Relaxed structures: Si0.03125Ge0.96875/Si0.28125Ge0.59375Sn0.125 on Ge(001)

Each layer is strained to the substrate's lattice, and an alloy is one quasirandom cell.

A superlattice of the two layers (Ge73Si16Sn7), relaxed in r2SCAN:
96
Lattice="7.9903 0 0 0 7.9903 0 0 0 34.1019" pbc="T T T"
Ge 4.001 4.03 0.665
Ge 7.984 4.088 0.726
Si 7.979 7.893 0.731
Ge 4.008 7.955 0.67
Ge 2.012 4.025 2.097
Ge 5.978 4.018 2.111
Ge 1.985 7.957 2.073
Ge 6.006 7.963 2.096
Ge 1.993 1.991 3.469
Ge 5.995 1.993 3.488
Ge 2.014 5.996 3.533
Ge 5.975 5.993 3.54
Ge 0.003 1.998 4.898
Ge 3.99 1.992 4.9
Ge 0.001 5.991 4.92
Ge 3.993 5.994 4.957
Ge 0.001 0.005 6.319
Ge 3.993 0.011 6.34
Ge 0.001 3.99 6.32
Ge 3.992 3.981 6.343
Ge 1.989 0.006 7.739
Ge 6 0.006 7.737
Ge 1.983 3.989 7.746
Ge 6.005 3.989 7.745
Ge 1.983 5.997 9.148
Ge 6.006 5.998 9.149
Ge 1.982 1.993 9.156
Ge 6.008 1.993 9.156
Ge 3.994 1.999 10.535
Ge 3.993 5.994 10.535
Ge 0.001 1.97 10.593
Ge 0.001 6.022 10.593
Ge 3.991 0.004 11.936
Ge 3.994 3.994 11.939
Si 0.003 0.005 11.983
Ge 0.001 3.992 11.981
Ge 5.996 0.006 13.334
Ge 1.993 0.01 13.351
Ge 2.018 3.99 13.37
Ge 5.972 3.993 13.365
Ge 2.028 1.999 14.794
Ge 5.962 1.992 14.77
Ge 2.022 5.997 14.758
Ge 5.971 6.003 14.751
Ge 7.98 1.993 16.121
Ge 7.988 6.003 16.098
Ge 4 5.994 16.207
Ge 4.008 2.001 16.266
Ge 4.023 4.031 17.677
Sn 7.956 4.009 17.707
Ge 4.002 7.961 17.652
Sn 7.984 7.982 17.733
Si 5.85 7.949 19.15
Si 2.138 7.975 19.125
Ge 2.1 4.025 19.172
Si 5.877 4.053 19.187
Ge 5.85 1.989 20.441
Ge 2.141 1.952 20.475
Si 5.91 6.023 20.543
Ge 2.072 6.054 20.572
Sn 7.981 1.88 21.893
Ge 7.949 6.114 21.872
Ge 4.008 1.99 22.014
Si 4.027 6.007 21.978
Ge 4.005 4.039 23.366
Ge 4.031 7.949 23.389
Sn 0.003 4.088 23.456
Si 7.953 7.889 23.471
Ge 2.005 7.932 24.796
Si 5.983 7.934 24.8
Ge 2.129 4.038 24.905
Ge 5.872 4.033 24.909
Ge 5.945 1.935 26.191
Ge 2.049 1.968 26.224
Si 2.057 6.012 26.243
Si 5.936 6.04 26.214
Ge 7.979 1.986 27.528
Ge 7.984 6.006 27.463
Ge 4.012 1.957 27.719
Ge 4.006 6.034 27.656
Ge 4.032 4.03 29.074
Sn 7.95 4.02 29.095
Sn 7.988 7.968 29.135
Ge 4.003 7.955 29.154
Ge 2.102 4.025 30.552
Si 5.879 4.052 30.591
Si 5.888 7.941 30.604
Si 2.106 7.964 30.583
Ge 2.118 1.975 31.884
Ge 5.874 2.002 31.863
Ge 2.056 6.018 32
Si 5.928 5.997 31.977
Ge 7.955 6.02 33.345
Ge 4.002 1.996 33.396
Sn 7.985 1.972 33.352
Si 4.025 5.996 33.382
